Relaxed structures: Ni2CuAuTe8

In Ni2CuAuTe8, every Te atom was replaced by S or Se. Each began in the structure of Ni2CuAuTe8, and the atoms and the lattice relaxed within its symmetry.

Ni2CuAuTe8 (C2/m), relaxed in r2SCAN+rVV10 (VASP):
{"group": "C2/m", "cell": {"a": 10.381, "b": 7.903, "c": 8.686, "beta": 126.0}, "sites": [["Au", "2d", 0, 0.5, 0.5], ["Cu", "2c", 0, 0, 0.5], ["Ni", "4e", 0.25, 0.25, 0], ["Te", "4i", 0.0448, 0, 0.8647], ["Te", "4i", 0.0457, 0.5, 0.8651], ["Te", "8j", 0.2135, 0.2406, 0.6788]]}

Ni2CuAuTe8 (C2/m), relaxed in rev-vdW-DF2 (VASP):
{"group": "C2/m", "cell": {"a": 10.347, "b": 7.941, "c": 8.679, "beta": 126.25}, "sites": [["Au", "2d", 0, 0.5, 0.5], ["Cu", "2c", 0, 0, 0.5], ["Ni", "4e", 0.25, 0.25, 0], ["Te", "4i", 0.0416, 0, 0.8551], ["Te", "4i", 0.0451, 0.5, 0.8583], ["Te", "8j", 0.2208, 0.2403, 0.6822]]}

Ni2CuAuS8 (C2/m), relaxed in rev-vdW-DF2 (VASP):
{"group": "C2/m", "cell": {"a": 8.94, "b": 6.952, "c": 7.933, "beta": 122.77}, "sites": [["Au", "2d", 0, 0.5, 0.5], ["Cu", "2c", 0, 0, 0.5], ["Ni", "4e", 0.25, 0.25, 0], ["S", "4i", 0.0435, 0, 0.9035], ["S", "4i", 0.045, 0.5, 0.905], ["S", "8j", 0.1939, 0.241, 0.6845]]}

Ni2CuAuSe8 (C2/m), relaxed in rev-vdW-DF2 (VASP):
{"group": "C2/m", "cell": {"a": 9.473, "b": 7.338, "c": 8.153, "beta": 123.7}, "sites": [["Au", "2d", 0, 0.5, 0.5], ["Cu", "2c", 0, 0, 0.5], ["Ni", "4e", 0.25, 0.25, 0], ["Se", "4i", 0.0452, 0, 0.8834], ["Se", "4i", 0.0458, 0.5, 0.884], ["Se", "8j", 0.2073, 0.2403, 0.6787]]}

Ni2CuAuSe8 (C2/m), held on the lattice of Ni2CuAuTe8, relaxed in r2SCAN+rVV10 (VASP):
{"group": "C2/m", "cell": {"a": 10.384, "b": 7.901, "c": 8.687, "beta": 125.99}, "sites": [["Au", "2d", 0, 0.5, 0.5], ["Cu", "2c", 0, 0, 0.5], ["Ni", "4e", 0.25, 0.25, 0], ["Se", "4i", 0.0618, 0, 0.9185], ["Se", "4i", 0.0627, 0.5, 0.9194], ["Se", "8j", 0.1713, 0.2415, 0.6807]]}

Ni2CuAuSe8 (C2/m), held on the lattice of Ni2CuAuTe8, relaxed in rev-vdW-DF2 (VASP):
{"group": "C2/m", "cell": {"a": 10.346, "b": 7.941, "c": 8.679, "beta": 126.24}, "sites": [["Au", "2d", 0, 0.5, 0.5], ["Cu", "2c", 0, 0, 0.5], ["Ni", "4e", 0.25, 0.25, 0], ["Se", "4i", 0.0615, 0, 0.9148], ["Se", "4i", 0.0622, 0.5, 0.9154], ["Se", "8j", 0.176, 0.2412, 0.6816]]}
